Relaxed structures from a DFT study of interstitial O near the interface of Al2O3 on GaN(0001)

They can include metastable forms and reference structures, such as a clean host or a free molecule. Learned potentials proposed many of the starting structures, and made any amorphous part.

A periodic cell (Al52Ga75H4N75O80, charge -2), relaxed in r2SCAN:
286
Lattice="11.4785 0 0 -0.4415 11.47 0 -0.3313 -0.3754 23.6772" pbc="T T T"
N 7.873 5.499 0.037
N 0.796 10.094 0.024
N 8.749 2.459 0.106
N 2.536 4.007 0.075
N 10.963 4.789 0.099
N 6.969 8.555 0.142
N 6.545 0.177 0.219
N 0.342 1.691 0.175
N 4.757 6.267 0.158
N 1.692 7.066 0.237
N 3.911 9.371 0.178
N 10.052 7.835 0.284
N 9.155 10.888 0.276
Ga 5.165 1.486 0.67
Ga 2.163 2.197 0.695
Ga 7.366 3.741 0.676
Ga 2.549 10.632 0.733
Ga 8.306 0.736 0.846
Ga 10.484 3.017 0.759
Ga 4.319 4.475 0.75
Ga 1.228 5.245 0.79
Ga 9.59 6.004 0.795
Ga 6.563 6.751 0.768
Ga 3.49 7.576 0.807
Ga 0.349 8.361 0.823
Ga 5.676 9.832 0.818
Ga 10.968 11.342 0.788
Ga 8.69 9.082 0.88
N 5.191 1.451 2.65
N 2.117 2.208 2.656
N 10.507 2.98 2.705
N 7.4 3.736 2.668
N 4.314 4.494 2.703
N 1.232 5.266 2.727
N 9.617 6.02 2.739
N 6.538 6.791 2.72
N 3.444 7.567 2.737
N 5.658 9.862 2.748
N 2.546 10.63 2.69
N 10.956 11.383 2.724
N 8.292 0.7 2.766
N 0.36 8.336 2.751
N 8.728 9.095 2.794
Ga 3.437 0.944 3.337
Ga 5.645 3.221 3.339
Ga 6.511 0.193 3.365
Ga 0.359 1.707 3.352
Ga 8.733 2.492 3.37
Ga 2.555 3.98 3.357
Ga 10.945 4.756 3.385
Ga 7.847 5.506 3.365
Ga 4.77 6.277 3.356
Ga 1.679 7.048 3.383
Ga 10.064 7.807 3.385
Ga 6.963 8.572 3.404
Ga 3.876 9.363 3.36
Ga 0.8 10.12 3.391
Ga 9.181 10.888 3.392
N 6.518 0.193 5.303
N 3.429 0.946 5.282
N 0.353 1.708 5.297
N 8.743 2.478 5.316
N 5.646 3.231 5.291
N 2.548 3.982 5.303
N 10.939 4.756 5.326
N 7.853 5.525 5.309
N 4.766 6.291 5.295
N 1.667 7.042 5.316
N 10.064 7.812 5.321
N 6.975 8.588 5.335
N 3.875 9.362 5.295
N 0.785 10.116 5.321
N 9.181 10.885 5.327
Ga 4.316 4.509 5.941
Ga 3.437 7.571 5.941
Ga 11.387 -0.069 5.974
Ga 8.289 0.688 5.962
Ga 5.184 1.453 5.962
Ga 2.111 2.202 5.983
Ga 10.512 2.971 5.983
Ga 7.409 3.747 5.961
Ga 1.228 5.257 5.978
Ga 9.615 6.037 5.981
Ga 6.529 6.8 5.965
Ga 0.348 8.325 5.975
Ga 8.754 9.094 5.984
Ga 5.644 9.874 5.951
Ga 2.553 10.636 5.961
N -0.093 -0.063 7.902
N 8.292 0.683 7.902
N 5.168 1.456 7.899
N 2.104 2.193 7.933
N 10.515 2.962 7.932
N 7.413 3.754 7.9
N 4.311 4.524 7.873
N 1.215 5.239 7.919
N 9.61 6.043 7.922
N 6.534 6.82 7.897
N 3.429 7.579 7.86
N 0.354 8.321 7.899
N 8.78 9.094 7.923
N 5.655 9.889 7.874
N 2.545 10.636 7.88
Ga 8.734 2.464 8.543
Ga 5.629 3.244 8.519
Ga 4.749 6.327 8.536
Ga 1.68 7.048 8.55
Ga 6.988 8.621 8.525
Ga 3.874 9.365 8.526
Ga 6.511 0.206 8.553
Ga 3.416 0.907 8.633
Ga 0.352 1.679 8.633
Ga 2.57 3.974 8.556
Ga 10.906 4.761 8.579
Ga 7.842 5.548 8.578
Ga 10.104 7.809 8.632
Ga 0.787 10.112 8.563
Ga 9.196 10.89 8.575
N 5.628 3.266 10.436
N 4.739 6.363 10.44
N 1.669 6.952 10.449
N 7.016 8.667 10.449
N 3.924 9.404 10.406
N 0.736 10.121 10.443
N 6.503 0.262 10.49
N 8.729 2.471 10.474
N 2.599 3.951 10.514
N 10.857 4.746 10.544
N 7.816 5.558 10.531
N 9.195 10.908 10.516
N 3.392 0.885 10.576
N 0.341 1.674 10.628
N 10.13 7.789 10.581
Ga 1.216 5.21 10.977
Ga 5.642 9.924 11.023
Ga 10.464 2.947 11.13
Ga 7.387 3.744 11.057
Ga 4.369 4.594 11.065
Ga 6.474 6.886 11.088
Ga 8.802 9.113 11.097
Ga -0.072 -0.177 11.245
Ga 8.274 0.685 11.167
Ga 5.135 1.509 11.159
Ga 2.14 2.188 11.237
Ga 3.341 7.719 11.239
Ga 9.554 6.062 11.281
Ga 0.519 8.319 11.338
Ga 2.48 10.45 11.334
O 2.099 8.807 12.245
H 8.333 0.667 12.702
O 1.069 5.06 12.821
O 4.919 1.888 12.948
O 7.343 3.398 12.891
O 4.782 4.713 12.922
O 4.107 7.36 12.907
O 6.66 7.381 12.854
O 9.045 9.021 12.947
O 5.367 9.971 12.859
O 1.837 2.514 13.091
O 10.383 3.01 13.078
O 9.029 6.107 13.146
O -0.23 10.729 13.064
O 2.604 11.163 13.202
O -0.012 7.786 13.297
Al 5.63 3.292 13.723
Al 8.195 7.676 13.68
Al 0.477 3.634 13.781
Al 5.342 8.341 13.792
Al 8.737 2.892 13.88
Al 0.814 6.402 13.934
Al 4.217 10.87 13.9
Al 4.065 5.987 13.966
Al 10.58 9.247 14.021
Al 1.133 11.216 14.296
Al 2.77 2.478 14.617
O 8.611 1.328 14.771
O -0.319 5.236 14.822
O 2.418 6.199 14.751
Al 9.318 5.711 14.914
O 6.947 8.587 14.896
O 4.268 9.386 14.947
O 4.077 3.65 15.03
O 5.455 0.456 15.058
O 0.354 0.854 15.108
O 9.534 7.584 15.149
O 8.971 3.983 15.21
O 5.078 6.753 15.17
O 9.442 10.232 15.237
O 6.605 2.973 15.255
O 0.723 9.729 15.259
Al 10.107 0.495 15.363
O 2.912 0.905 15.437
O 1.272 3.233 15.412
Al 6.967 1.164 15.595
O 7.534 5.902 15.729
Al 7.955 9.612 15.958
Al 6.494 7.283 16.156
Al 7.458 4.19 16.319
Al 4.429 0.867 16.533
Al 2.426 6.485 16.495
Al 0.606 1.94 16.624
Al -0.145 4.99 16.601
Al 4.062 9.152 16.633
O 7.227 11.072 16.553
Al 4.36 3.992 16.75
O 2.56 8.221 16.845
O 10.313 1.366 16.874
Al 0.986 9.165 16.885
O 9.761 5.792 17.007
O 0.782 6.376 16.962
Al 9.602 7.576 17.017
O 7.964 8.275 17.144
O 6.122 1.427 17.228
O 3.835 2.423 17.366
O 5.934 4.516 17.419
O 3.259 5.247 17.448
O 5.316 8.071 17.369
O 10.792 8.848 17.435
O -0.096 3.5 17.545
O 3.95 10.74 17.461
O 8.498 3.788 17.806
Al 9.583 2.442 18.034
Al 7.139 0.356 18.072
O 1.453 1.393 18.133
O 1.559 9.874 18.491
Al 9.08 5.33 18.706
O 8.484 1.171 18.767
O 9.705 7.211 19.036
Al 3.366 2.357 19.052
Al 5.061 7.679 19.069
Al 10.263 9.269 19.108
Al 1.513 -0.008 19.212
Al 5.912 4.648 19.228
O 5.897 10.78 19.247
Al 4.078 10.649 19.341
O -0.64 10.99 19.32
Al 0.315 3.422 19.392
O 2.142 3.682 19.36
Al 2.922 5.335 19.364
O 3.737 8.808 19.448
O 8.678 10.102 19.356
O 10.55 2.167 19.542
O 10.709 4.927 19.519
O 4.654 6.014 19.462
O 1.678 6.65 19.49
O 3.396 0.614 19.602
Al 9.85 0.474 19.675
O 4.849 3.279 19.728
O 7.554 5.208 19.727
Al 1.935 8.453 19.653
Al -0.185 6.655 19.819
O 6.493 8.079 19.944
Al 7.105 9.671 19.851
O 0.115 8.502 20.087
O 1.574 -0.266 21.139
O 0.547 3.586 21.323
O 3.045 5.136 21.309
O 3.978 10.628 21.321
O 9.317 0.615 21.414
O 6.739 2.071 21.363
O 3.405 2.288 21.535
O 2.035 8.665 21.475
Al 5.262 2.945 21.585
O 8.965 3.85 21.585
O 5.823 4.781 21.55
O 10.806 6.325 21.57
O 7.232 9.755 21.626
Al 3.166 0.459 21.669
Al 7.617 5.134 21.661
O 8.03 6.924 21.73
O 4.83 7.648 21.75
O 10.022 9.262 21.74
Al 0.468 9.599 21.756
Al 8.36 2.126 21.895
Al 2.24 3.644 21.868
Al 10.618 4.516 21.879
Al 6.633 8.066 21.886
Al 4.482 5.9 21.971
Al 3.665 9.01 22
Al 9.639 7.525 22.137
Al 8.755 10.469 22.138
H -0.009 1.298 22.831
H 6.249 -0.225 22.875
H 1.354 6.716 22.895
N 3.099 0.517 23.64
N 5.266 2.87 23.645

A periodic cell (Al52Ga75H4N75O80), relaxed in r2SCAN:
286
Lattice="11.4785 0 0 -0.4415 11.47 0 -0.3313 -0.3754 23.6772" pbc="T T T"
N 7.863 5.498 0.038
N 0.791 10.091 0.035
N 8.742 2.458 0.108
N 2.527 4.005 0.084
N 10.955 4.788 0.119
N 6.964 8.555 0.145
N 6.541 0.175 0.225
N 0.338 1.688 0.185
N 4.751 6.265 0.161
N 1.686 7.064 0.246
N 3.905 9.367 0.186
N 10.046 7.833 0.289
N 9.153 10.887 0.283
Ga 5.162 1.484 0.67
Ga 2.16 2.194 0.7
Ga 7.359 3.739 0.672
Ga 4.315 4.471 0.748
Ga 2.544 10.628 0.74
Ga 8.302 0.734 0.848
Ga 10.477 3.011 0.762
Ga 1.225 5.245 0.797
Ga 9.579 6.005 0.799
Ga 6.557 6.752 0.766
Ga 3.485 7.574 0.811
Ga 0.344 8.358 0.827
Ga 5.672 9.83 0.818
Ga 10.965 11.339 0.793
Ga 8.685 9.082 0.883
N 5.195 1.445 2.659
N 2.12 2.204 2.667
N 10.511 2.975 2.714
N 7.405 3.732 2.671
N 4.318 4.492 2.708
N 1.236 5.267 2.738
N 9.621 6.019 2.748
N 6.541 6.791 2.725
N 3.447 7.565 2.749
N 2.549 10.627 2.703
N 10.961 11.379 2.735
N 8.296 0.696 2.774
N 0.363 8.334 2.763
N 8.732 9.093 2.804
N 5.66 9.859 2.754
Ga 3.442 0.941 3.336
Ga 5.651 3.218 3.329
Ga 4.775 6.275 3.349
Ga 6.517 0.188 3.364
Ga 0.362 1.702 3.352
Ga 8.737 2.489 3.365
Ga 2.56 3.979 3.35
Ga 10.95 4.752 3.378
Ga 7.85 5.502 3.355
Ga 1.683 7.048 3.386
Ga 10.068 7.806 3.384
Ga 6.965 8.572 3.4
Ga 3.881 9.362 3.359
Ga 0.805 10.117 3.395
Ga 9.187 10.887 3.392
N 6.533 0.184 5.313
N 3.441 0.943 5.294
N 0.363 1.7 5.309
N 8.755 2.473 5.322
N 5.66 3.227 5.29
N 2.559 3.983 5.307
N 10.955 4.75 5.331
N 7.866 5.519 5.307
N 4.781 6.289 5.3
N 1.682 7.044 5.335
N 10.078 7.81 5.334
N 6.983 8.591 5.343
N 3.887 9.363 5.308
N 0.801 10.112 5.339
N 9.198 10.884 5.34
Ga 5.203 1.451 5.944
Ga 7.423 3.742 5.947
Ga 4.331 4.502 5.92
Ga 6.55 6.797 5.946
Ga 3.459 7.572 5.929
Ga -0.074 -0.075 5.979
Ga 8.303 0.685 5.957
Ga 2.121 2.204 5.967
Ga 10.524 2.966 5.974
Ga 1.241 5.254 5.966
Ga 9.628 6.026 5.96
Ga 0.361 8.325 5.975
Ga 8.762 9.095 5.968
Ga 5.652 9.872 5.956
Ga 2.568 10.635 5.958
N -0.058 -0.08 7.933
N 8.313 0.674 7.91
N 5.198 1.455 7.891
N 2.118 2.203 7.929
N 10.537 2.957 7.936
N 7.436 3.747 7.897
N 4.332 4.516 7.865
N 1.237 5.246 7.929
N 9.631 6.027 7.913
N 6.571 6.818 7.889
N 3.471 7.581 7.87
N 0.374 8.318 7.933
N 8.789 9.095 7.921
N 5.657 9.884 7.905
N 2.569 10.639 7.904
Ga 8.755 2.457 8.537
Ga 5.657 3.24 8.497
Ga 2.592 3.979 8.542
Ga 4.8 6.304 8.482
Ga 1.725 7.037 8.503
Ga 7.003 8.619 8.517
Ga 3.887 9.367 8.533
Ga 6.533 0.206 8.552
Ga 3.446 0.94 8.581
Ga 0.371 1.681 8.624
Ga 10.928 4.753 8.573
Ga 7.868 5.533 8.558
Ga 10.086 7.793 8.575
Ga 0.823 10.111 8.565
Ga 9.215 10.885 8.57
N 5.656 3.263 10.42
N 4.825 6.324 10.404
N 6.512 0.251 10.5
N 3.423 0.941 10.536
N 8.756 2.46 10.474
N 2.622 3.978 10.509
N 10.899 4.753 10.548
N 7.848 5.542 10.521
N 1.77 6.998 10.45
N 7.026 8.67 10.451
N 3.876 9.38 10.479
N 0.842 10.069 10.522
N 9.243 10.894 10.518
N 0.369 1.652 10.625
N 10.111 7.765 10.554
Ga 7.411 3.729 11.049
Ga 1.248 5.225 11.005
Ga 0.435 8.259 11.035
Ga 10.489 2.938 11.138
Ga 4.402 4.564 11.06
Ga 6.547 6.874 11.085
Ga 3.525 7.581 11.074
Ga 8.805 9.124 11.111
Ga 5.661 9.923 11.056
Ga 8.303 0.677 11.171
Ga 5.175 1.53 11.162
Ga 2.147 2.224 11.225
Ga 2.57 10.632 11.21
Ga 9.562 6.021 11.29
Ga -0.485 11.288 11.27
H 8.347 0.624 12.706
O 1.07 4.996 12.835
O 6.626 7.397 12.847
O 1.025 7.857 12.832
O 4.831 1.937 12.931
O 7.313 3.388 12.874
O 4.774 4.773 12.908
O 3.922 7.482 12.874
O 5.361 9.985 12.874
O 9.074 9.025 12.953
O 1.827 2.449 13.073
O 10.366 2.996 13.074
O 9.049 6.143 13.14
O -0.226 10.738 13.077
O 2.573 10.897 13.097
Al 5.599 3.316 13.739
Al 8.173 7.7 13.702
Al 0.464 3.574 13.81
O -0.117 7.793 13.825
Al 5.312 8.364 13.809
Al 8.706 2.908 13.883
Al 4.036 6.052 13.924
Al 4.189 10.868 13.916
Al 0.879 6.311 13.981
Al 10.501 9.417 14.129
Al 1.58 -0.208 14.313
Al 2.804 2.466 14.577
O 8.595 1.345 14.763
O -0.314 5.183 14.838
O 2.453 6.147 14.795
Al 9.305 5.726 14.936
O 6.937 8.633 14.883
O 5.468 0.473 15.026
O 4.105 3.631 15.005
O 4.236 9.406 14.957
O 0.321 0.898 15.098
O 5.085 6.853 15.057
O 6.609 2.98 15.238
O 8.944 4.005 15.197
O 9.462 7.603 15.167
O 2.957 0.818 15.267
O 0.693 9.83 15.303
O 9.386 10.295 15.272
Al 10.078 0.558 15.394
O 1.332 3.194 15.398
Al 6.962 1.181 15.603
O 7.486 5.914 15.704
Al 7.907 9.643 15.992
Al 6.475 7.31 16.143
Al 7.432 4.205 16.316
Al 4.436 0.848 16.512
Al 2.399 6.481 16.536
Al 0.59 1.972 16.641
Al -0.184 5.019 16.634
Al 4.028 9.151 16.646
O 7.205 11.111 16.574
Al 4.335 3.974 16.742
O 2.525 8.226 16.821
O 10.297 1.398 16.898
O 0.744 6.41 16.949
Al 0.955 9.179 16.898
O 9.715 5.807 16.979
Al 9.559 7.593 17.053
O 7.913 8.288 17.147
O 6.094 1.446 17.221
O 3.781 2.388 17.297
O 5.274 8.041 17.349
O 5.906 4.511 17.402
O 3.24 5.229 17.447
O 10.75 8.874 17.427
O -0.079 3.517 17.533
O 3.931 10.746 17.452
O 8.48 3.804 17.793
Al 7.108 0.392 18.097
O 1.47 1.377 18.105
Al 9.551 2.459 18.059
O 1.54 9.868 18.496
Al 9.046 5.344 18.708
O 8.46 1.195 18.788
Al 3.311 2.337 18.998
O 9.674 7.213 19.012
Al 5.047 7.676 19.069
Al 10.254 9.298 19.114
Al 1.507 -0.009 19.217
Al 5.882 4.64 19.224
O 5.875 10.79 19.249
O 8.663 10.12 19.348
O -0.65 11.011 19.319
Al 0.294 3.452 19.405
O 2.117 3.673 19.351
Al 2.912 5.321 19.383
O 3.72 8.809 19.427
Al 4.059 10.649 19.352
O 10.545 2.183 19.54
O 10.69 4.946 19.474
O 4.637 6.012 19.456
O 1.664 6.642 19.478
O 3.376 0.612 19.598
Al 9.837 0.488 19.684
O 4.803 3.268 19.691
O 7.526 5.206 19.719
Al 1.92 8.445 19.657
Al -0.207 6.659 19.812
O 6.479 8.092 19.935
Al 7.092 9.685 19.854
O 0.095 8.496 20.075
O 1.562 -0.269 21.145
O 0.53 3.614 21.323
O 3.032 5.131 21.31
O 3.958 10.623 21.32
O 9.308 0.62 21.419
O 6.724 2.078 21.35
O 5.801 4.768 21.537
O 2.02 8.658 21.476
O 3.394 2.285 21.554
Al 5.237 2.936 21.57
O 8.955 3.854 21.585
O 10.78 6.32 21.56
O 7.227 9.758 21.628
Al 3.153 0.459 21.68
Al 7.599 5.132 21.656
O 8.014 6.923 21.726
O 4.818 7.647 21.746
O 10.015 9.263 21.741
Al 0.46 9.599 21.767
Al 8.343 2.129 21.896
Al 2.227 3.64 21.877
Al 10.601 4.52 21.911
Al 6.622 8.07 21.884
Al 4.471 5.897 21.972
Al 3.651 9.006 22.008
Al 9.624 7.525 22.14
Al 8.749 10.472 22.144
H -0.013 1.292 22.841
H 6.248 -0.227 22.881
H 1.35 6.715 22.903
N 5.261 2.865 23.649
N 3.093 0.512 23.651

A periodic cell (Al52Ga75H4N75O80), relaxed in r2SCAN:
286
Lattice="11.4785 0 0 -0.4415 11.47 0 -0.3313 -0.3754 23.6772" pbc="T T T"
N 7.863 5.498 0.038
N 0.791 10.091 0.035
N 8.742 2.458 0.108
N 2.527 4.005 0.084
N 10.955 4.788 0.119
N 6.964 8.555 0.145
N 6.542 0.175 0.225
N 0.338 1.688 0.185
N 4.751 6.265 0.161
N 1.687 7.064 0.246
N 3.905 9.367 0.186
N 10.046 7.833 0.288
N 9.153 10.887 0.283
Ga 5.162 1.484 0.67
Ga 2.16 2.194 0.7
Ga 7.359 3.739 0.672
Ga 4.316 4.471 0.748
Ga 2.545 10.628 0.74
Ga 8.302 0.734 0.848
Ga 10.478 3.011 0.762
Ga 1.225 5.245 0.797
Ga 9.579 6.005 0.799
Ga 6.558 6.752 0.766
Ga 3.485 7.573 0.811
Ga 0.344 8.358 0.827
Ga 5.672 9.83 0.818
Ga 10.965 11.339 0.793
Ga 8.685 9.082 0.882
N 5.195 1.445 2.659
N 2.121 2.204 2.667
N 10.511 2.975 2.714
N 7.405 3.732 2.671
N 4.318 4.492 2.708
N 1.236 5.267 2.738
N 9.621 6.019 2.748
N 6.541 6.791 2.725
N 3.447 7.565 2.749
N 2.549 10.627 2.703
N 10.961 11.379 2.735
N 8.296 0.696 2.774
N 0.363 8.334 2.763
N 8.732 9.093 2.804
N 5.66 9.859 2.754
Ga 3.443 0.941 3.336
Ga 5.651 3.218 3.329
Ga 4.775 6.275 3.349
Ga 6.517 0.188 3.364
Ga 0.363 1.702 3.352
Ga 8.737 2.488 3.365
Ga 2.56 3.979 3.35
Ga 10.95 4.752 3.378
Ga 7.85 5.502 3.355
Ga 1.683 7.048 3.386
Ga 10.068 7.806 3.384
Ga 6.965 8.572 3.4
Ga 3.881 9.362 3.359
Ga 0.805 10.117 3.394
Ga 9.187 10.887 3.392
N 6.533 0.184 5.313
N 3.442 0.942 5.294
N 0.363 1.7 5.309
N 8.756 2.473 5.322
N 5.66 3.227 5.29
N 2.559 3.983 5.307
N 10.955 4.75 5.33
N 7.866 5.519 5.307
N 4.781 6.289 5.3
N 1.683 7.044 5.335
N 10.078 7.81 5.334
N 6.983 8.591 5.343
N 3.888 9.362 5.308
N 0.801 10.111 5.339
N 9.199 10.884 5.339
Ga 5.203 1.451 5.944
Ga 7.423 3.742 5.947
Ga 4.331 4.502 5.92
Ga 6.55 6.797 5.945
Ga 3.46 7.572 5.928
Ga -0.074 -0.075 5.979
Ga 8.304 0.685 5.957
Ga 2.121 2.204 5.967
Ga 10.524 2.966 5.974
Ga 1.241 5.254 5.966
Ga 9.628 6.026 5.96
Ga 0.361 8.325 5.975
Ga 8.762 9.095 5.968
Ga 5.653 9.872 5.956
Ga 2.568 10.634 5.957
N -0.058 -0.08 7.932
N 8.314 0.674 7.91
N 5.198 1.455 7.891
N 2.118 2.203 7.929
N 10.537 2.957 7.936
N 7.437 3.746 7.897
N 4.333 4.516 7.865
N 1.237 5.245 7.929
N 9.632 6.027 7.913
N 6.571 6.818 7.889
N 3.471 7.581 7.87
N 0.374 8.318 7.933
N 8.789 9.095 7.921
N 5.658 9.884 7.905
N 2.569 10.639 7.904
Ga 8.756 2.457 8.537
Ga 5.657 3.24 8.497
Ga 2.592 3.979 8.542
Ga 4.8 6.304 8.482
Ga 1.726 7.037 8.503
Ga 7.004 8.618 8.517
Ga 3.887 9.367 8.533
Ga 6.533 0.206 8.552
Ga 3.446 0.94 8.581
Ga 0.371 1.681 8.624
Ga 10.928 4.753 8.573
Ga 7.868 5.532 8.558
Ga 10.086 7.792 8.575
Ga 0.823 10.111 8.565
Ga 9.216 10.885 8.57
N 5.657 3.262 10.42
N 4.825 6.324 10.403
N 6.513 0.251 10.5
N 3.423 0.941 10.536
N 8.756 2.46 10.474
N 2.622 3.978 10.508
N 10.899 4.753 10.547
N 7.848 5.542 10.521
N 1.77 6.998 10.45
N 7.026 8.67 10.451
N 3.876 9.38 10.479
N 0.842 10.069 10.522
N 9.243 10.894 10.518
N 0.37 1.652 10.625
N 10.112 7.765 10.554
Ga 7.411 3.729 11.049
Ga 1.248 5.225 11.005
Ga 0.436 8.259 11.035
Ga 10.489 2.938 11.138
Ga 4.402 4.564 11.06
Ga 6.547 6.874 11.084
Ga 3.525 7.581 11.074
Ga 8.805 9.124 11.11
Ga 5.661 9.923 11.056
Ga 8.304 0.677 11.171
Ga 5.175 1.53 11.162
Ga 2.147 2.224 11.225
Ga 2.57 10.632 11.21
Ga 9.563 6.021 11.29
Ga -0.485 11.288 11.27
H 8.349 0.624 12.706
O 1.071 4.996 12.835
O 6.627 7.397 12.847
O 1.026 7.858 12.833
O 4.831 1.937 12.931
O 7.313 3.388 12.874
O 4.774 4.773 12.908
O 3.923 7.481 12.874
O 5.361 9.985 12.874
O 9.074 9.025 12.953
O 1.828 2.449 13.073
O 10.366 2.997 13.074
O 9.049 6.143 13.14
O -0.225 10.738 13.077
O 2.574 10.897 13.097
Al 5.6 3.316 13.739
Al 8.174 7.7 13.702
Al 0.464 3.574 13.811
O -0.118 7.793 13.825
Al 5.312 8.364 13.809
Al 8.706 2.908 13.883
Al 4.036 6.052 13.924
Al 4.189 10.868 13.916
Al 0.879 6.311 13.981
Al 10.501 9.417 14.129
Al 1.581 -0.209 14.313
Al 2.805 2.466 14.576
O 8.595 1.345 14.763
O -0.313 5.183 14.839
O 2.454 6.148 14.795
Al 9.305 5.726 14.936
O 6.937 8.633 14.883
O 5.468 0.472 15.026
O 4.106 3.631 15.005
O 4.236 9.406 14.957
O 0.321 0.898 15.098
O 5.085 6.853 15.057
O 6.61 2.979 15.238
O 8.945 4.005 15.197
O 9.463 7.603 15.167
O 2.958 0.818 15.266
O 0.693 9.829 15.303
O 9.387 10.295 15.272
Al 10.079 0.557 15.394
O 1.332 3.194 15.398
Al 6.963 1.181 15.603
O 7.486 5.914 15.704
Al 7.907 9.643 15.992
Al 6.476 7.31 16.143
Al 7.433 4.205 16.316
Al 4.437 0.848 16.511
Al 2.4 6.481 16.536
Al 0.59 1.973 16.641
Al -0.184 5.019 16.634
Al 4.029 9.151 16.646
O 7.205 11.111 16.574
Al 4.335 3.974 16.742
O 2.525 8.226 16.821
O 10.297 1.397 16.898
O 0.744 6.411 16.949
Al 0.956 9.178 16.898
O 9.715 5.807 16.979
Al 9.559 7.593 17.054
O 7.913 8.288 17.147
O 6.094 1.446 17.221
O 3.781 2.388 17.296
O 5.274 8.041 17.349
O 5.906 4.511 17.402
O 3.24 5.229 17.447
O 10.75 8.874 17.427
O -0.079 3.517 17.532
O 3.932 10.746 17.452
O 8.481 3.804 17.793
Al 7.108 0.391 18.097
O 1.471 1.377 18.105
Al 9.551 2.459 18.059
O 1.54 9.868 18.495
Al 9.046 5.344 18.708
O 8.461 1.195 18.787
Al 3.31 2.336 18.997
O 9.674 7.213 19.012
Al 5.047 7.676 19.069
Al 10.254 9.298 19.114
Al 1.508 -0.009 19.217
Al 5.882 4.64 19.224
O 5.875 10.79 19.249
O 8.663 10.12 19.348
O -0.649 11.011 19.319
Al 0.294 3.453 19.405
O 2.117 3.673 19.35
Al 2.912 5.321 19.383
O 3.721 8.809 19.427
Al 4.06 10.649 19.353
O 10.545 2.183 19.54
O 10.69 4.946 19.473
O 4.637 6.012 19.456
O 1.664 6.642 19.477
O 3.376 0.612 19.598
Al 9.837 0.488 19.684
O 4.803 3.268 19.69
O 7.526 5.206 19.719
Al 1.92 8.445 19.657
Al -0.206 6.659 19.812
O 6.479 8.092 19.935
Al 7.092 9.685 19.854
O 0.095 8.497 20.075
O 1.562 -0.269 21.145
O 6.724 2.078 21.35
O 0.53 3.614 21.322
O 3.033 5.13 21.31
O 3.959 10.623 21.32
O 9.308 0.62 21.419
O 5.802 4.768 21.536
O 2.021 8.657 21.476
O 3.394 2.285 21.554
Al 5.236 2.936 21.57
O 8.955 3.854 21.584
O 10.78 6.319 21.56
O 7.227 9.758 21.627
Al 3.153 0.459 21.68
Al 7.599 5.131 21.656
O 8.014 6.923 21.726
O 4.818 7.647 21.746
O 10.016 9.263 21.741
Al 0.46 9.599 21.767
Al 8.343 2.129 21.896
Al 2.227 3.64 21.877
Al 10.601 4.52 21.911
Al 6.622 8.069 21.883
Al 4.471 5.897 21.972
Al 3.651 9.005 22.008
Al 9.624 7.525 22.14
Al 8.749 10.472 22.144
H -0.013 1.292 22.841
H 6.248 -0.227 22.881
H 1.351 6.715 22.903
N 5.261 2.865 23.649
N 3.093 0.512 23.651
